Relaxed structures: P-6m2 TaN(11-20) on Cm ScAl3N4(010) [wurtzite (11-20)]

4 cells of TaN(11-20) on 1 of ScAl3N4(010), with [1-10-1] along [001]; the film is strained by +1.0% and −4.3% in the plane and +1.2% along its normal. The learned potential PET-MAD placed the film on the substrate, for up to three pairs of terminations. DFT then relaxed up to 6 Å on each side of the interface, with the rest of the substrate held and the rest of the film rigid, and the same atoms of each slab alone.

The interface (36 Al, 80 N, 12 Sc and 32 Ta atoms), relaxed in r2SCAN+rVV10:
160
Lattice="5.592 0 0 0.0003 10.1111 0 0 0 43.2" pbc="T T F"
Sc 2.716 4.989 6.652
N 4.553 9.406 6.733
N 4.642 4.471 6.935
N 2.858 1.934 7.018
N 2.779 6.927 7.013
Al 3.014 0.13 7.102
Al 4.407 7.66 7.136
Al 4.484 2.709 7.229
N 1.727 4.414 8.346
Sc 0.026 10.06 8.328
Al 5.574 5.096 8.425
N 0.006 2.033 8.523
Al 1.829 2.548 8.473
N 0.002 7.06 8.48
Al 1.869 7.601 8.468
N 2.005 9.515 8.466
Sc 2.772 5.04 10.004
N 4.581 9.48 10.005
Al 2.841 0.035 10.072
N 2.82 2.008 10.077
Al 4.686 2.615 10.114
N 4.776 4.523 10.069
N 2.784 7.117 10.092
Al 4.636 7.603 10.098
N 0.002 2.079 11.658
Al 1.863 2.544 11.658
N 1.758 4.414 11.658
Al 0.037 5.108 11.658
N 0.039 7.068 11.658
Al 1.907 7.681 11.658
N 1.998 9.583 11.658
Sc 0.002 10.11 11.658
Al 2.833 0.052 13.259
N 2.835 2.012 13.259
Al 4.702 2.625 13.259
N 4.794 4.527 13.259
Sc 2.797 5.054 13.259
N 2.798 7.134 13.259
Al 4.659 7.6 13.259
N 4.554 9.47 13.259
N 0.002 2.079 14.86
Al 1.863 2.544 14.86
N 1.758 4.414 14.86
Al 0.037 5.108 14.86
N 0.039 7.068 14.86
Al 1.907 7.681 14.86
N 1.998 9.583 14.86
Sc 0.002 10.11 14.86
Al 2.833 0.052 16.46
N 2.835 2.012 16.46
Al 4.702 2.625 16.46
N 4.794 4.527 16.46
Sc 2.797 5.054 16.46
N 2.798 7.134 16.46
Al 4.659 7.6 16.46
N 4.554 9.47 16.46
N 0.002 2.079 18.061
Al 1.863 2.544 18.061
N 1.758 4.414 18.061
Al 0.037 5.108 18.061
N 0.039 7.068 18.061
Al 1.907 7.681 18.061
N 1.998 9.583 18.061
Sc 0.002 10.11 18.061
Al 2.84 0.07 19.635
N 2.824 7.078 19.573
Al 4.648 7.606 19.586
N 2.804 2.037 19.72
Al 4.693 2.612 19.701
N 4.768 4.499 19.666
Sc 2.761 4.998 19.744
N 4.57 9.497 19.683
N 0.064 7.016 21.085
Al 1.903 7.63 21.107
N 1.994 9.545 21.174
Sc 0.025 0.033 21.309
Al 5.559 5.071 21.284
N 5.544 2.106 21.383
Al 1.823 2.557 21.369
N 1.709 4.412 21.421
N 2.898 7.003 22.583
Al 4.665 7.622 22.552
Al 2.886 0.052 22.702
N 4.541 9.45 22.835
N 4.633 4.551 22.933
N 2.785 1.977 23.001
Al 4.669 2.627 23.059
Sc 2.586 4.945 23.168
N 0.232 7.271 23.982
Al 2.047 7.776 23.992
N 1.882 9.66 24.192
Al 5.351 5.571 24.317
Al 1.703 1.444 24.582
N 5.551 2.118 24.723
Sc 5.437 9.247 24.728
N 1.371 4.822 24.9
Ta 0.179 3.812 26.297
N 5.015 5.838 26.34
Ta 1.457 6.468 26.32
Ta 2.8 9.061 26.311
N 2.264 1.057 26.394
Ta 4.317 1.396 26.362
N 3.729 3.44 26.487
N 0.78 8.468 26.501
N 2.879 7.257 27.744
Ta 0.801 0.099 27.797
N 0.146 2.186 27.808
Ta 2.264 2.631 27.819
N 1.534 4.732 27.792
Ta 3.656 5.106 27.75
Ta 4.976 7.676 27.765
N 4.268 9.79 27.814
N 2.198 0.94 29.304
Ta 4.311 1.356 29.301
N 3.611 3.472 29.311
Ta 0.123 3.886 29.288
N 4.992 5.992 29.271
Ta 1.51 6.415 29.267
N 0.782 8.517 29.293
Ta 2.898 8.943 29.286
Ta 0.812 0.092 30.763
N 0.109 2.202 30.775
Ta 2.214 2.621 30.77
N 1.507 4.73 30.77
Ta 3.61 5.152 30.755
N 2.895 7.253 30.758
Ta 5.003 7.675 30.753
N 4.294 9.777 30.772
N 2.204 0.933 32.25
N 3.603 3.461 32.25
N 5 5.989 32.25
N 0.807 8.517 32.25
Ta 4.306 1.358 32.256
Ta 0.112 3.886 32.256
Ta 1.51 6.413 32.256
Ta 2.908 8.941 32.256
Ta 0.809 0.099 33.723
N 0.101 2.202 33.709
Ta 2.207 2.627 33.723
N 1.498 4.729 33.709
Ta 3.605 5.155 33.723
N 2.897 7.257 33.709
Ta 5.003 7.683 33.723
N 4.295 9.785 33.709
N 2.194 0.947 35.226
Ta 4.314 1.353 35.244
N 3.592 3.475 35.226
Ta 0.12 3.881 35.244
N 4.99 6.003 35.226
Ta 1.518 6.409 35.244
N 0.796 8.53 35.226
Ta 2.917 8.937 35.244
Ta 0.725 0.161 36.612
N 0.157 2.167 36.559
Ta 2.123 2.688 36.612
N 1.556 4.694 36.559
Ta 3.521 5.216 36.612
N 2.954 7.222 36.559
Ta 4.919 7.744 36.612
N 4.352 9.75 36.559

The strained slab of P-6m2 TaN(11-20) alone (32 N and 32 Ta atoms), relaxed in r2SCAN+rVV10:
64
Lattice="5.592 0 0 0.0003 10.1111 0 0 0 24" pbc="T T F"
N 2.301 0.879 6.939
Ta 4.259 1.421 6.881
N 3.699 3.406 6.939
Ta 0.065 3.949 6.881
N 5.097 5.934 6.939
Ta 1.463 6.477 6.881
N 0.903 8.462 6.939
Ta 2.861 9.004 6.881
Ta 0.838 0.088 8.271
N 0.136 2.196 8.278
Ta 2.236 2.615 8.271
N 1.534 4.724 8.278
Ta 3.634 5.143 8.271
N 2.932 7.252 8.278
Ta 5.033 7.671 8.271
N 4.33 9.78 8.278
N 2.208 0.938 9.782
Ta 4.322 1.359 9.774
N 3.606 3.466 9.782
Ta 0.128 3.887 9.774
N 5.004 5.994 9.782
Ta 1.526 6.415 9.774
N 0.81 8.521 9.782
Ta 2.924 8.943 9.774
Ta 0.823 0.096 11.25
Ta 2.221 2.624 11.25
Ta 3.62 5.152 11.25
Ta 5.018 7.679 11.25
N 0.116 2.201 11.257
N 1.514 4.729 11.257
N 2.912 7.257 11.257
N 4.31 9.785 11.257
N 2.216 0.936 12.739
Ta 4.317 1.36 12.745
N 3.614 3.464 12.739
Ta 0.123 3.888 12.745
N 5.012 5.991 12.739
Ta 1.521 6.416 12.745
N 0.818 8.519 12.739
Ta 2.919 8.944 12.745
Ta 0.82 0.102 14.212
N 0.112 2.204 14.198
Ta 2.219 2.63 14.212
N 1.51 4.732 14.198
Ta 3.617 5.158 14.212
N 2.908 7.26 14.198
Ta 5.015 7.685 14.212
N 4.306 9.787 14.198
N 2.205 0.95 15.715
Ta 4.326 1.356 15.733
N 3.603 3.477 15.715
Ta 0.132 3.884 15.733
N 5.001 6.005 15.715
Ta 1.53 6.411 15.733
N 0.808 8.533 15.715
Ta 2.928 8.939 15.733
N 0.169 2.169 17.048
N 1.567 4.697 17.048
N 2.965 7.225 17.048
N 4.363 9.753 17.048
Ta 0.736 0.163 17.102
Ta 2.135 2.691 17.102
Ta 3.533 5.219 17.102
Ta 4.931 7.747 17.102
